Relaxed surfaces of CTa2Pt2 (P-3m1)

Miller indices refer to the conventional cell with roughly a = 3.1 Å, c = 8.6 Å. A slab's termination, or an adsorbate's site, needn't be the most stable one. Unless it was free, the lattice is the bulk crystal's, which may come from another functional.

A (0001) slab (2 C, 4 Pt and 4 Ta atoms), relaxed in r2SCAN:
10
Lattice="3.0779 0 0 -1.539 2.6656 0 0 0 30.4014" pbc="T T F"
Pt 0 1.777 7.504
Ta 1.539 0.889 9.523
C 0 0 10.774
Ta 0 1.777 12.022
Pt 1.539 0.889 14.09
Pt 0 1.777 16.312
Ta 1.539 0.889 18.38
C 0 0 19.627
Ta 0 1.777 20.879
Pt 1.539 0.889 22.898
